Relaxed structures: CdIn2Se4

In CdIn2Se4, one In atom in 8 (site 2 of 2) was replaced by Sc, Sn or Pb. All runs used one cell of 28 atoms, in which the atoms and the lattice relaxed.

CdIn2Se4 (Fmm2), relaxed in r2SCAN:
{"group": "Fmm2", "cell": {"a": 8.25, "b": 8.251, "c": 24.055}, "sites": [["Cd", "4a", 0, 0, 0.1256], ["Cd", "4a", 0, 0, 0.8745], ["In", "8b", 0.25, 0.25, 0], ["In", "8b", 0.25, 0.25, 0.25], ["Se", "8c", 0, 0.2257, 0.6839], ["Se", "8c", 0, 0.2281, 0.4338], ["Se", "8d", 0.2258, 0, 0.3161], ["Se", "8d", 0.2282, 0, 0.5662]]}

CdIn2Se4 (started in Fmm2), relaxed in PBEsol (doubtful: it relaxed to a cell whose proportions differ from the given one's by over 8%):
{"group": "I-42m", "cell": {"a": 5.779, "c": 23.545}, "sites": [["Cd", "4e", 0, 0, 0.374], ["In", "4c", 0, 0.5, 0], ["In", "4d", 0, 0.5, 0.25], ["Se", "8i", 0.2196, 0.2196, 0.818], ["Se", "8i", 0.2236, 0.2236, 0.0681]]}

CdIn2Se4 (Fmm2), relaxed in r2SCAN+rVV10:
{"group": "Fmm2", "cell": {"a": 8.196, "b": 8.197, "c": 23.734}, "sites": [["Cd", "4a", 0, 0, 0.1259], ["Cd", "4a", 0, 0, 0.8741], ["In", "8b", 0.25, 0.25, 0], ["In", "8b", 0.25, 0.25, 0.25], ["Se", "8c", 0, 0.2219, 0.6829], ["Se", "8c", 0, 0.2256, 0.4328], ["Se", "8d", 0.222, 0, 0.3171], ["Se", "8d", 0.2257, 0, 0.5672]]}

CdIn2Se4 (Fmm2), relaxed in HSEsol:
{"group": "Fmm2", "cell": {"a": 8.144, "b": 8.145, "c": 23.704}, "sites": [["Cd", "4a", 0, 0, 0.1258], ["Cd", "4a", 0, 0, 0.8743], ["In", "8b", 0.25, 0.25, 0], ["In", "8b", 0.25, 0.25, 0.25], ["Se", "8c", 0, 0.2236, 0.6834], ["Se", "8c", 0, 0.2267, 0.4333], ["Se", "8d", 0.2237, 0, 0.3166], ["Se", "8d", 0.2267, 0, 0.5667]]}

Sc substituting for In (site 2 of 2) in CdIn2Se4 (Fmm2), 1 in 8, relaxed in r2SCAN:
28
Lattice="-5.8434 5.8433 0 -5.8436 -5.8435 0 -2.9218 -2.9218 12.0166" pbc="T T T"
In -5.844 -2.922 0.008
Se -7.444 -4.25 1.588
Se -10.105 -1.583 1.589
Se -4.243 -1.593 1.588
Se -7.425 1.583 1.589
Cd -5.865 -5.845 3.003
Cd -5.822 0.001 3.003
Se -1.613 -1.604 4.413
Se -4.23 1.604 4.413
Se -7.415 -1.56 4.459
Se -10.115 1.56 4.459
In -5.844 -2.922 6.026
Sc -8.765 0 6.009
In -2.922 0 6.008
In -5.843 2.922 5.991
Se -7.163 -4.534 7.604
Se -10.327 -1.349 7.558
Se -4.524 -1.31 7.604
Se -7.203 1.349 7.558
Cd -8.768 -2.943 9.014
Cd -2.919 -2.901 9.014
Se -7.171 -7.166 10.433
Se -10.359 -4.521 10.433
Se -7.184 -1.339 10.423
Se -10.347 1.338 10.423
In -11.687 -2.922 12.015
In -5.844 -2.922 12.012
In -8.765 0 12.014

Sc substituting for In (site 2 of 2) in CdIn2Se4 (Fmm2), 1 in 8, relaxed in PBEsol (doubtful: it relaxed to a cell whose proportions differ from the given one's by over 8%):
28
Lattice="-5.7851 5.785 0 -5.7851 -5.7851 0 -2.8925 -2.8925 11.7589" pbc="T T T"
In -5.785 -2.893 0.006
In -2.893 0 0
In -5.785 2.893 -0.001
Se -7.392 -4.182 1.603
Se -9.973 -1.595 1.601
Se -4.178 -1.603 1.603
Se -7.382 1.595 1.601
Cd -5.798 -5.787 2.951
Cd -5.772 0.002 2.951
Se -7.382 -1.583 4.325
Se -1.634 -1.621 4.268
Se -9.973 1.583 4.325
Se -4.151 1.621 4.268
In -5.785 -2.893 5.907
Sc -8.678 0 5.88
In -2.893 0 5.879
In -5.785 2.893 5.852
Se -10.262 -1.296 7.434
Se -7.093 1.296 7.434
Se -7.057 -4.527 7.49
Se -4.513 -1.258 7.49
Cd -8.677 -2.906 8.808
Cd -2.894 -2.879 8.808
Se -7.076 -7.071 10.158
Se -10.279 -4.499 10.158
Se -4.489 -4.489 10.155
Se -7.081 -1.296 10.155
In -11.57 -2.893 11.754

Sc substituting for In (site 2 of 2) in CdIn2Se4 (Fmm2), 1 in 8, relaxed in r2SCAN+rVV10:
28
Lattice="-5.8056 5.8055 0 -5.8053 -5.8053 0 -2.9027 -2.9026 11.8541" pbc="T T T"
In -5.805 -2.903 0.007
In -5.806 2.903 0
Se -7.409 -4.208 1.591
Se -10.023 -1.586 1.592
Se -4.202 -1.597 1.591
Se -7.393 1.587 1.592
Cd -5.823 -5.804 2.972
Cd -5.788 -0.001 2.972
Se -1.624 -1.613 4.329
Se -4.182 1.613 4.329
Se -7.394 -1.578 4.375
Se -10.023 1.579 4.375
In -5.805 -2.903 5.947
Sc -8.708 0 5.927
In -2.903 0 5.927
In -5.806 2.903 5.907
Se -7.096 -4.525 7.526
Se -10.288 -1.313 7.479
Se -4.514 -1.28 7.526
Se -7.129 1.314 7.479
Cd -8.712 -2.919 8.883
Cd -2.899 -2.886 8.883
Se -7.11 -7.106 10.266
Se -10.306 -4.505 10.266
Se -7.122 -1.314 10.259
Se -10.295 1.314 10.259
In -11.611 -2.902 11.852
In -5.805 -2.903 11.851

Sc substituting for In (site 2 of 2) in CdIn2Se4 (Fmm2), 1 in 8, relaxed in HSEsol:
28
Lattice="-5.7696 5.7696 0 -5.7692 -5.7692 0 -2.8846 -2.8846 11.8443" pbc="T T T"
In -5.769 -2.885 0.009
Se -7.355 -4.19 1.578
Se -9.968 -1.571 1.577
Se -4.183 -1.579 1.578
Se -7.341 1.571 1.577
Cd -5.785 -5.77 2.965
Cd -5.754 0.001 2.965
Se -1.603 -1.594 4.337
Se -4.167 1.594 4.337
Se -7.338 -1.564 4.376
Se -9.97 1.564 4.376
In -5.769 -2.885 5.941
Sc -8.654 0 5.922
In -2.885 0 5.922
In -5.77 2.885 5.903
Se -7.062 -4.486 7.508
Se -10.22 -1.315 7.468
Se -4.477 -1.283 7.508
Se -7.089 1.315 7.468
Cd -8.657 -2.9 8.879
Cd -2.882 -2.869 8.879
Se -7.075 -7.069 10.271
Se -10.233 -4.469 10.271
Se -7.083 -1.312 10.262
Se -10.225 1.313 10.262
In -11.539 -2.884 11.841
In -5.769 -2.885 11.841
In -8.654 0 11.842

Sn substituting for In (site 2 of 2) in CdIn2Se4 (Fmm2), 1 in 8, relaxed in r2SCAN:
28
Lattice="-5.8638 5.871 0 -5.8682 -5.8754 0 -2.9341 -2.9377 12.0072" pbc="T T T"
In -5.867 -2.939 0.035
In -8.799 -0.003 0.001
Se -7.484 -4.286 1.589
Se -10.153 -1.594 1.58
Se -4.25 -1.591 1.589
Se -7.446 1.587 1.58
Cd -5.9 -5.886 2.99
Cd -5.834 0.009 2.99
Se -4.311 -4.245 4.371
Se -7.423 -1.633 4.371
Se -4.256 1.612 4.42
Se -7.474 4.257 4.42
In -5.867 -2.939 5.997
Sn -8.799 -0.003 6.021
In -2.933 -0.001 6
In -5.865 2.934 5.999
Se -7.195 -4.544 7.58
Se -10.45 -1.392 7.641
Se -4.539 -1.333 7.58
Se -7.148 1.386 7.641
Cd -8.808 -2.979 9.017
Cd -2.926 -2.899 9.017
Se -7.206 -7.198 10.444
Se -10.397 -4.555 10.444
Se -7.221 -1.356 10.403
Se -10.377 1.349 10.403
In -5.867 -2.939 11.99
In -8.799 -0.003 11.992

Sn substituting for In (site 2 of 2) in CdIn2Se4 (Fmm2), 1 in 8, relaxed in PBEsol (doubtful: it relaxed to a cell whose proportions differ from the given one's by over 8%):
28
Lattice="-5.8004 5.8151 0 -5.8147 -5.8294 0 -2.9074 -2.9147 11.7418" pbc="T T T"
In -5.811 -2.918 0.032
Se -7.431 -4.227 1.609
Se -10.02 -1.617 1.587
Se -4.192 -1.609 1.609
Se -7.403 1.595 1.587
Cd -5.833 -5.844 2.936
Cd -5.789 0.007 2.936
Se -4.222 -4.187 4.235
Se -7.4 -1.65 4.235
Se -1.631 -1.635 4.268
Se -4.177 1.628 4.268
In -5.811 -2.918 5.866
Sn -8.711 -0.011 5.909
In -2.904 -0.004 5.864
In -5.804 2.904 5.852
Se -7.087 -4.551 7.454
Se -10.383 -1.365 7.516
Se -4.535 -1.286 7.454
Se -7.04 1.344 7.516
Cd -8.712 -2.962 8.81
Cd -2.91 -2.875 8.81
Se -4.503 -4.51 10.129
Se -7.12 -1.327 10.129
Se -7.116 -7.115 10.158
Se -10.321 -4.551 10.158
In -11.619 -2.925 11.734
In -5.811 -2.918 11.74
In -8.711 -0.011 11.728

Sn substituting for In (site 2 of 2) in CdIn2Se4 (Fmm2), 1 in 8, relaxed in r2SCAN+rVV10:
28
Lattice="-5.8184 5.8346 0 -5.8296 -5.8458 0 -2.9148 -2.9229 11.8465" pbc="T T T"
In -5.827 -2.926 0.045
Se -7.446 -4.256 1.598
Se -10.063 -1.608 1.574
Se -4.208 -1.595 1.598
Se -7.409 1.591 1.574
Cd -5.852 -5.862 2.96
Cd -5.801 0.011 2.96
Se -4.251 -4.213 4.292
Se -7.403 -1.639 4.292
Se -4.203 1.624 4.333
Se -7.44 4.205 4.333
In -5.827 -2.926 5.907
In -2.912 -0.003 5.914
In -5.821 2.914 5.913
Sn -8.736 -0.008 5.965
Se -7.119 -4.548 7.492
Se -4.534 -1.304 7.492
Se -10.405 -1.38 7.57
Se -7.067 1.364 7.57
Cd -8.742 -2.975 8.887
Cd -2.912 -2.876 8.887
Se -4.499 -4.51 10.237
Se -7.154 -1.342 10.237
Se -7.148 -7.143 10.282
Se -10.335 -4.554 10.282
In -11.651 -2.931 11.84
In -5.827 -2.926 11.833
In -8.736 -0.008 11.826

Pb substituting for In (site 2 of 2) in CdIn2Se4 (Fmm2), 1 in 8, relaxed in r2SCAN:
28
Lattice="-5.887 5.8752 0 -5.8825 -5.8707 0 -2.9413 -2.9354 12.0281" pbc="T T T"
In -5.884 -2.934 0.047
In -8.827 0.003 0.014
Se -7.521 -4.288 1.571
Se -10.2 -1.578 1.586
Se -4.246 -1.58 1.571
Se -7.454 1.585 1.586
Cd -5.941 -5.878 2.993
Cd -5.827 0.01 2.993
Se -4.376 -4.174 4.302
Se -7.391 -1.695 4.302
Se -4.279 1.62 4.451
Se -7.493 4.257 4.451
In -11.768 -2.932 6.045
In -5.884 -2.934 6.005
Pb -8.827 0.003 5.99
In -2.942 0.001 6.016
Se -7.225 -4.525 7.594
Se -4.543 -1.343 7.594
Se -10.527 -1.389 7.715
Se -7.127 1.395 7.715
Cd -8.851 -2.97 9.033
Cd -2.917 -2.898 9.033
Se -7.254 -1.348 10.414
Se -10.401 1.355 10.414
Se -7.226 -7.191 10.482
Se -10.424 -4.548 10.482
In -5.884 -2.934 11.979
In -8.827 0.003 12.013

Pb substituting for In (site 2 of 2) in CdIn2Se4 (Fmm2), 1 in 8, relaxed in PBEsol (doubtful: it relaxed to a cell whose proportions differ from the given one's by over 8%):
28
Lattice="-5.8292 5.8199 0 -5.8255 -5.8161 0 -2.9127 -2.908 11.7615" pbc="T T T"
In -5.826 -2.907 0.046
In -8.741 0.003 0.004
Se -7.469 -4.222 1.592
Se -10.07 -1.591 1.593
Se -4.184 -1.593 1.592
Se -7.412 1.597 1.593
Cd -5.87 -5.825 2.94
Cd -5.782 0.011 2.94
Se -4.29 -4.101 4.161
Se -7.363 -1.713 4.161
Se -4.205 1.64 4.305
Se -7.452 4.182 4.305
In -11.654 -2.905 5.913
In -5.826 -2.907 5.869
Pb -8.741 0.003 5.863
In -2.914 0.001 5.878
Se -7.118 -4.52 7.468
Se -4.535 -1.294 7.468
Se -10.459 -1.338 7.594
Se -7.023 1.344 7.594
Cd -8.758 -2.938 8.82
Cd -2.895 -2.877 8.82
Se -7.152 -1.31 10.139
Se -10.33 1.315 10.139
Se -7.132 -7.098 10.196
Se -10.346 -4.532 10.196
In -5.826 -2.907 11.724
In -8.741 0.003 11.745

Pb substituting for In (site 2 of 2) in CdIn2Se4 (Fmm2), 1 in 8, relaxed in r2SCAN+rVV10:
28
Lattice="-5.848 5.8356 0 -5.8431 -5.8307 0 -2.9216 -2.9153 11.8639" pbc="T T T"
In -8.768 0.004 0.012
In -5.844 -2.914 0.054
Se -7.487 -4.249 1.575
Se -10.116 -1.584 1.588
Se -4.202 -1.579 1.575
Se -7.421 1.591 1.588
Cd -5.9 -5.843 2.963
Cd -5.789 0.015 2.963
Se -4.325 -4.124 4.217
Se -7.363 -1.705 4.217
Se -4.226 1.636 4.368
Se -7.468 4.202 4.368
In -5.844 -2.914 5.924
Pb -8.768 0.004 5.907
In -2.923 0.001 5.932
In -11.69 -2.912 5.964
Se -7.153 -4.518 7.513
Se -4.535 -1.31 7.513
Se -10.479 -1.354 7.635
Se -7.058 1.361 7.635
Cd -8.791 -2.949 8.899
Cd -2.898 -2.879 8.899
Se -7.19 -1.322 10.245
Se -10.346 1.329 10.245
Se -7.166 -7.126 10.317
Se -10.366 -4.533 10.317
In -5.844 -2.914 11.811
In -8.768 0.004 11.848
